Relaxed structures from a DFT study of the ligand transfer F* + Ga(CH3)3 → CH3* + GaF(CH3)2, which hands CH3 to a top Ga atom (originally bonded to 3 F and 2 O) on fluorinated β-Ga2O3(010), with 11.6 F per nm²

They can include metastable forms and reference structures, such as a clean host or a free molecule. Learned potentials proposed many of the starting structures, and made any amorphous part.

A slab (C3F32Ga49H9O56), relaxed in r2SCAN+rVV10 with the first 48 atoms held:
149
Lattice="11.595 0 0 -2.9132 11.8541 0 0 0 27.5" pbc="T T F"
F 0.421 1.846 6.002
F 6.207 1.847 6.006
F 2.45 10.017 6.001
F 8.243 10.016 6
F 1.438 5.93 6.186
F 7.235 5.929 6.186
F 4.337 5.929 6.371
F 10.134 5.93 6.371
Ga 0.072 5.023 7.224
Ga 5.868 5.022 7.224
Ga 2.802 6.839 7.224
Ga 8.6 6.838 7.224
F 1.545 0.019 7.572
F 7.342 0.02 7.572
Ga 1.18 1.976 7.566
Ga 6.975 1.976 7.567
O 1.456 3.825 7.609
F 4.438 3.794 7.647
O 7.253 3.825 7.608
F 10.237 3.793 7.646
O 1.418 8.035 7.608
O 7.216 8.034 7.609
F -1.565 8.067 7.646
F 4.232 8.066 7.645
Ga 1.692 9.885 7.566
Ga 7.489 9.884 7.566
F 1.327 11.842 7.574
F 7.126 11.844 7.573
O 0.003 5.939 8.832
O 2.871 5.923 8.832
O 5.801 5.938 8.832
O 8.669 5.922 8.832
O 2.711 2.022 8.922
O 8.508 2.022 8.923
Ga 2.882 4.02 8.894
Ga 8.68 4.019 8.893
Ga -0.009 7.841 8.893
Ga 5.79 7.84 8.894
O 0.161 9.838 8.921
O 5.959 9.839 8.92
Ga 4.268 1.071 9.055
Ga 10.066 1.071 9.054
O 0.104 1.823 9.086
O 5.9 1.823 9.087
O 2.77 10.037 9.085
O 8.567 10.038 9.085
Ga -1.396 10.79 9.053
Ga 4.402 10.79 9.053
Ga -0.043 4.848 10.317
Ga 5.768 4.832 10.304
Ga 2.902 7.025 10.307
Ga 8.716 7.017 10.313
O 4.157 3.962 10.369
O 9.956 3.956 10.372
O -1.281 7.908 10.371
O 4.512 7.897 10.369
O 7.33 3.826 10.47
O 1.537 3.852 10.463
O 1.344 8.039 10.473
O 7.132 8.008 10.46
O 10.068 0.049 10.577
O 4.257 0.093 10.623
Ga 7.135 1.83 10.575
Ga 1.344 1.858 10.56
Ga 1.535 10.038 10.576
Ga 7.326 9.999 10.555
O -1.399 11.806 10.579
O 4.416 11.773 10.614
O 5.854 5.848 11.849
O 0.066 5.901 11.834
O 8.618 5.968 11.829
Ga 8.779 4.046 11.891
Ga 2.971 4.086 11.865
O 2.816 6.006 11.851
Ga -0.1 7.821 11.89
Ga 5.697 7.765 11.863
O 2.785 2.091 12.01
O 8.591 2.058 11.986
O 0.082 9.804 11.99
O 5.88 9.762 12.01
Ga 10.163 1.068 12.116
O 5.992 1.898 12.108
O 0.16 1.976 12.068
O 8.51 9.872 12.063
O 2.676 9.971 12.111
Ga -1.495 10.786 12.117
Ga 4.356 1.074 12.223
Ga 4.313 10.791 12.2
Ga 5.877 4.783 13.346
O 4.213 4.117 13.354
O 10.027 4.145 13.37
Ga 0.047 4.916 13.372
Ga 8.643 6.949 13.368
Ga 2.798 7.055 13.356
O -1.338 7.725 13.37
O 4.46 7.735 13.357
O 7.459 3.918 13.488
O 1.6 3.963 13.474
O 7.075 7.883 13.467
O 1.242 7.968 13.515
Ga 7.245 9.921 13.538
O 1.421 0.017 13.602
Ga 7.247 1.849 13.615
Ga 1.424 1.92 13.551
Ga 1.426 10.037 13.623
O 7.213 11.822 13.591
O 4.278 0.092 13.796
O 4.381 11.781 13.771
F 5.785 2.23 14.748
F 2.954 9.708 14.744
O 8.704 2.116 14.826
F -0.107 2.174 14.794
Ga 3.069 4.006 14.8
Ga 5.615 7.812 14.794
F 8.77 9.647 14.789
O -0.024 9.765 14.841
O 2.752 2.206 14.913
Ga 8.943 3.956 14.875
F 0.115 5.942 14.888
F 5.9 5.871 14.859
F 8.574 5.933 14.89
F 2.785 5.96 14.859
Ga -0.255 7.923 14.878
O 5.929 9.614 14.921
Ga 10.086 0.918 15.191
Ga -1.463 10.922 15.201
Ga 4.572 10.793 15.378
Ga 4.101 1.016 15.482
F 8.602 11.828 16.035
F 2.492 0.002 16.348
F 8.897 0.002 16.265
F 3.887 4.337 16.407
F 4.769 7.495 16.387
F 9.563 4.132 16.499
F -0.918 7.732 16.484
F 3.783 10.707 16.929
C 4.907 1.116 17.234
H 5.963 1.364 17.19
H 6.406 4.381 17.487
H 1.95 6.341 17.452
Ga 4.422 5.911 17.623
H 4.359 1.911 17.744
H 6.953 6.056 17.68
H 4.767 0.179 17.763
C 6.217 5.321 18.007
C 2.689 6.471 18.244
H 2.722 7.526 18.516
H 6.356 5.154 19.076
H 2.371 5.891 19.11

A slab (CF31Ga48H3O56), relaxed in r2SCAN+rVV10 with the first 48 atoms held:
139
Lattice="11.595 0 0 -2.9132 11.8541 0 0 0 27.5" pbc="T T F"
F 0.421 1.846 6.002
F 6.207 1.847 6.006
F 2.45 10.017 6.001
F 8.243 10.016 6
F 1.438 5.93 6.186
F 7.235 5.929 6.186
F 4.337 5.929 6.371
F 10.134 5.93 6.371
Ga 0.072 5.023 7.224
Ga 5.868 5.022 7.224
Ga 2.802 6.839 7.224
Ga 8.6 6.838 7.224
F 1.545 0.019 7.572
F 7.342 0.02 7.572
Ga 1.18 1.976 7.566
Ga 6.975 1.976 7.567
O 1.456 3.825 7.609
F 4.438 3.794 7.647
O 7.253 3.825 7.608
F 10.237 3.793 7.646
O 1.418 8.035 7.608
O 7.216 8.034 7.609
F -1.565 8.067 7.646
F 4.232 8.066 7.645
Ga 1.692 9.885 7.566
Ga 7.489 9.884 7.566
F 1.327 11.842 7.574
F 7.126 11.844 7.573
O 0.003 5.939 8.832
O 2.871 5.923 8.832
O 5.801 5.938 8.832
O 8.669 5.922 8.832
O 2.711 2.022 8.922
O 8.508 2.022 8.923
Ga 2.882 4.02 8.894
Ga 8.68 4.019 8.893
Ga -0.009 7.841 8.893
Ga 5.79 7.84 8.894
O 0.161 9.838 8.921
O 5.959 9.839 8.92
Ga 4.268 1.071 9.055
Ga 10.066 1.071 9.054
O 0.104 1.823 9.086
O 5.9 1.823 9.087
O 2.77 10.037 9.085
O 8.567 10.038 9.085
Ga -1.396 10.79 9.053
Ga 4.402 10.79 9.053
Ga 5.758 4.846 10.321
Ga -0.038 4.855 10.327
Ga 2.909 7.007 10.329
Ga 8.711 7.013 10.317
O 4.148 3.975 10.378
O 9.958 3.966 10.373
O -1.28 7.899 10.373
O 4.513 7.892 10.38
O 7.332 3.848 10.467
O 1.534 3.855 10.47
O 1.345 8.028 10.483
O 7.132 8.004 10.461
Ga 7.325 9.996 10.547
O 4.269 0.073 10.608
O 10.061 0.05 10.58
Ga 1.341 1.861 10.564
Ga 7.134 1.86 10.562
Ga 1.537 10.02 10.575
O -1.392 11.802 10.582
O 4.412 11.798 10.58
O 8.628 5.979 11.847
Ga 2.97 4.077 11.897
Ga 8.785 4.064 11.891
O 0.076 5.892 11.861
O 5.85 5.856 11.871
O 2.819 6.004 11.883
Ga -0.105 7.803 11.89
Ga 5.695 7.767 11.892
O 2.773 2.08 11.987
O 8.583 2.077 11.981
O 0.085 9.79 11.995
O 5.886 9.763 11.981
Ga 10.15 1.072 12.122
O 5.97 1.943 12.075
O 0.156 1.957 12.07
O 2.689 9.936 12.132
O 8.518 9.875 12.053
Ga -1.489 10.79 12.123
Ga 4.316 10.774 12.105
Ga 4.35 1.087 12.182
O 4.216 4.084 13.365
O 10.029 4.123 13.368
Ga 5.855 4.81 13.387
Ga 0.062 4.883 13.398
Ga 2.83 7.02 13.415
Ga 8.657 6.967 13.387
O -1.319 7.752 13.375
O 4.458 7.795 13.391
O 1.607 3.923 13.51
O 7.438 3.915 13.509
O 7.084 7.893 13.481
Ga 7.277 9.92 13.516
Ga 1.412 1.899 13.564
Ga 7.222 1.897 13.57
O 1.305 8.013 13.587
Ga 1.384 10.033 13.591
O -1.536 11.841 13.628
O 4.357 11.826 13.621
O 7.158 11.827 13.6
O 4.274 0.061 13.71
F -0.129 2.122 14.79
F 5.755 2.137 14.758
O 8.654 2.107 14.845
F 8.778 9.65 14.807
O 2.783 2.116 14.86
Ga 3.119 3.949 14.877
Ga 8.945 3.957 14.879
F 2.804 5.913 14.877
F 5.902 5.895 14.878
F 8.595 5.917 14.887
F 0.117 5.965 14.875
Ga 5.61 7.82 14.87
Ga -0.235 7.936 14.896
O 5.978 9.66 14.874
O 0 9.792 14.874
F 2.981 9.978 15.09
Ga 4.612 10.806 15.122
Ga 10.005 0.92 15.209
Ga -1.486 10.906 15.237
Ga 4.138 0.981 15.405
F 8.332 11.782 16.103
F 8.463 0.004 16.28
F 3.93 4.067 16.418
F -1.014 7.77 16.447
F 4.773 7.776 16.403
F 2.264 0.016 16.461
F 9.685 4.075 16.452
C 5.023 0.435 17.024
H 6.093 0.64 16.976
H 1.912 11.238 17.226
H 4.607 1.03 17.837
